Relaxed structures: P63/mmc Tc(0001) on R-3c AlF3(0001)

6 cells of Tc(0001) on 2 of AlF3(0001), with [1-100] along [11-20]; the film is strained by +1.3% and +1.3% in the plane and −0.6% along its normal. The learned potential PET-MAD placed the film on the substrate, for up to three pairs of terminations. DFT then relaxed up to 6 Å on each side of the interface, with the rest of the substrate held and the rest of the film rigid, and the same atoms of each slab alone.

The interface (Al18F54Tc36), relaxed in r2SCAN+rVV10:
108
Lattice="-2.3976 4.1527 0 -7.1927 -4.1527 0 0 0 44.8" pbc="T T F"
F -7.158 1.402 6.527
F -2.073 2.295 6.736
F -3.46 0.077 7.124
Al -2.571 1.254 7.912
Al -4.777 -2.737 8.137
F -6.3 -2.504 8.94
F -6.731 -0.065 8.928
F -3.911 1.683 9.023
F -3.857 -1.637 9.086
F -1.841 0.026 9.053
F -1.513 2.45 9.112
Al -7.271 -1.414 10.066
Al -2.357 -1.341 10.091
F -7.67 -2.777 11.144
F -5.776 -1.108 11.077
F -3.347 -0.256 11.13
F -8.133 -0.234 11.112
F -5.297 1.395 11.107
F -3.332 3.034 11.144
Al -9.582 -0.001 12.178
Al -4.805 0.003 12.154
F -6.236 -3.041 13.209
F -4.311 -1.384 13.209
F -6.236 0.273 13.209
F -1.441 0.272 13.209
F -3.839 1.112 13.209
F -1.913 2.768 13.209
Al -4.795 -2.768 14.248
Al -2.398 1.384 14.248
F -5.752 -1.657 15.289
F -7.677 0 15.289
F -2.882 0 15.289
F -5.752 1.657 15.289
F -0.957 1.657 15.289
F -3.354 2.496 15.289
Al -7.193 -1.384 16.328
Al -2.398 -1.384 16.328
F -6.708 -2.768 17.368
F -8.634 -1.112 17.368
F -3.839 -1.112 17.368
F -6.236 -0.272 17.368
F -1.441 -0.272 17.368
F -4.311 1.384 17.368
Al -4.795 0 18.408
Al 0 0 18.408
F -5.28 -1.384 19.448
F -8.149 0.272 19.448
F -3.354 0.272 19.448
F -5.752 1.112 19.448
F -0.956 1.112 19.448
F -2.882 2.768 19.448
Al -4.817 -2.759 20.508
Al -2.38 1.373 20.479
F -3.812 -1.622 21.461
F -1.811 -0.029 21.466
F -3.829 1.604 21.492
F -6.248 -2.427 21.582
F -6.815 0.024 21.605
F -1.479 2.468 21.603
Al -4.742 2.758 22.491
Al -7.266 -1.376 22.675
F -3.289 -0.169 23.392
F -5.368 1.372 23.443
F -3.347 2.946 23.62
F -5.82 -1.013 23.681
F -7.607 -2.785 23.752
F -8.233 -0.358 23.829
Al -4.641 0.058 24.437
Al -0.191 -0.065 24.85
F -4.263 -1.241 25.507
F -1.835 0.213 25.455
F -4.316 1.311 25.554
Tc -6.667 -2.681 27.593
Tc -1.839 0.125 27.633
Tc -1.836 2.938 27.559
Tc -4.266 -1.313 27.67
Tc -6.68 0.069 27.676
Tc -4.248 1.442 27.689
Tc -8.27 0.079 29.637
Tc -3.44 2.852 29.65
Tc -5.847 -1.302 29.688
Tc -3.444 0.072 29.689
Tc -5.845 1.465 29.69
Tc -1.049 1.463 29.65
Tc -6.66 -2.671 31.942
Tc -4.272 -1.27 31.948
Tc -6.668 0.107 31.945
Tc -1.866 0.116 31.936
Tc -4.266 1.505 31.938
Tc -1.866 2.87 31.941
Tc -5.852 -1.29 34.035
Tc -8.249 0.094 34.035
Tc -3.454 0.094 34.035
Tc -5.852 1.478 34.035
Tc -1.057 1.478 34.035
Tc -3.454 2.862 34.035
Tc -6.65 -2.67 36.223
Tc -4.252 -1.286 36.223
Tc -6.65 0.099 36.223
Tc -1.855 0.099 36.223
Tc -4.252 1.483 36.223
Tc -1.855 2.867 36.223
Tc -5.848 -1.288 38.294
Tc -8.246 0.096 38.294
Tc -3.451 0.096 38.294
Tc -5.848 1.481 38.294
Tc -1.053 1.481 38.294
Tc -3.451 2.865 38.294

The strained slab of P63/mmc Tc(0001) alone (Tc36), relaxed in r2SCAN+rVV10:
36
Lattice="-2.3976 4.1527 0 -7.1927 -4.1527 0 0 0 24" pbc="T T F"
Tc -6.598 -2.722 6.684
Tc -4.2 -1.338 6.684
Tc -6.598 0.046 6.684
Tc -1.803 0.046 6.684
Tc -4.2 1.431 6.684
Tc -1.803 2.815 6.684
Tc -5.793 -1.347 8.696
Tc -8.191 0.037 8.696
Tc -3.396 0.037 8.696
Tc -5.793 1.421 8.696
Tc -0.998 1.421 8.696
Tc -3.396 2.805 8.696
Tc -6.613 -2.697 10.976
Tc -4.216 -1.312 10.976
Tc -6.613 0.072 10.976
Tc -1.818 0.072 10.976
Tc -4.216 1.456 10.976
Tc -1.818 2.84 10.976
Tc -5.8 -1.337 13.069
Tc -8.198 0.047 13.069
Tc -3.403 0.047 13.069
Tc -5.8 1.431 13.069
Tc -1.005 1.431 13.069
Tc -3.403 2.815 13.069
Tc -6.598 -2.717 15.257
Tc -4.201 -1.333 15.257
Tc -6.598 0.052 15.257
Tc -1.803 0.052 15.257
Tc -4.201 1.436 15.257
Tc -1.803 2.82 15.257
Tc -5.797 -1.335 17.328
Tc -8.194 0.05 17.328
Tc -3.399 0.05 17.328
Tc -5.797 1.434 17.328
Tc -1.002 1.434 17.328
Tc -3.399 2.818 17.328

The interface (Al18F54Tc36), relaxed in r2SCAN+rVV10:
108
Lattice="-2.3976 4.1527 0 -7.1927 -4.1527 0 0 0 46.08" pbc="T T F"
F -2.371 1.571 6.757
Al -2.343 1.439 8.382
F -6.399 -2.195 9.034
F -3.754 -1.421 9.104
F -1.697 0.048 9.142
F -3.857 1.643 9.15
F -8.692 -1.428 9.183
Al -2.476 -1.363 10.18
Al -7.207 -1.459 10.284
F -5.763 -1.04 11.217
F -8.123 -0.228 11.214
F -3.36 3.021 11.229
F -7.749 -2.789 11.291
F -3.304 -0.188 11.295
F -5.307 1.412 11.254
Al -4.786 0.036 12.286
Al -2.408 4.12 12.295
F -6.241 -3.057 13.323
F -4.329 -1.379 13.32
F -6.237 0.275 13.338
F -1.882 2.746 13.313
F -1.441 0.239 13.358
F -3.849 1.143 13.355
Al -4.795 -2.768 14.382
Al -2.398 1.384 14.382
F -5.752 -1.657 15.422
F -7.677 0 15.422
F -2.882 0 15.422
F -5.752 1.657 15.422
F -0.957 1.657 15.422
F -3.354 2.496 15.422
Al -7.193 -1.384 16.462
Al -2.398 -1.384 16.462
F -6.708 -2.768 17.502
F -8.634 -1.112 17.502
F -3.839 -1.112 17.502
F -6.236 -0.272 17.502
F -1.441 -0.272 17.502
F -4.311 1.384 17.502
Al -4.795 0 18.542
Al 0 0 18.542
F -5.28 -1.384 19.582
F -8.149 0.272 19.582
F -3.354 0.272 19.582
F -5.752 1.112 19.582
F -0.956 1.112 19.582
F -2.882 2.768 19.582
Al -4.795 -2.768 20.622
Al -2.398 1.384 20.622
F -8.621 -1.63 21.637
F -6.654 -0.011 21.631
F -6.239 -2.511 21.659
F -3.857 -1.662 21.676
F -1.953 0.004 21.688
F -3.858 1.662 21.65
Al -7.175 -1.359 22.671
Al -4.818 2.738 22.739
F -7.738 -2.728 23.7
F -8.081 -0.154 23.677
F -3.29 3.042 23.678
F -5.783 -1.196 23.805
F -3.394 -0.33 23.802
F -5.317 1.314 23.75
Al -7.116 -4.071 24.686
Al -4.888 -0.085 24.887
F -1.526 0.066 25.621
F -1.743 2.773 25.618
F -3.937 1.305 25.71
F -6.486 -3.026 25.943
F -4.117 -1.203 26.043
F -6.219 0.141 26.026
Al -2.359 1.36 26.411
Tc -6.428 -2.777 28.283
Tc -4.015 -1.348 28.284
Tc -6.411 0.021 28.272
Tc -8.794 -1.314 28.41
Tc -1.581 -0.048 28.417
Tc -4.073 1.429 28.408
Tc -4.815 -2.756 30.312
Tc -7.2 -4.108 30.414
Tc -7.187 -1.369 30.363
Tc -2.452 -1.37 30.419
Tc -4.835 -0.009 30.351
Tc -2.427 1.407 30.393
Tc -6.4 -2.772 32.64
Tc -4.012 -1.394 32.641
Tc -6.409 -0.005 32.639
Tc -1.606 -0.011 32.643
Tc -1.611 2.754 32.647
Tc -4.002 1.374 32.65
Tc -4.814 -2.767 34.739
Tc -7.212 -1.383 34.739
Tc -2.417 -1.383 34.739
Tc -4.814 0.002 34.739
Tc -0.019 0.002 34.739
Tc -2.417 1.386 34.739
Tc -6.408 -2.768 36.927
Tc -4.01 -1.384 36.927
Tc -6.408 0 36.927
Tc -1.613 0 36.927
Tc -4.01 1.384 36.927
Tc -1.613 2.769 36.927
Tc -4.81 -2.765 38.998
Tc -7.208 -1.381 38.998
Tc -2.413 -1.381 38.998
Tc -4.81 0.003 38.998
Tc -0.015 0.003 38.998
Tc -2.413 1.387 38.998
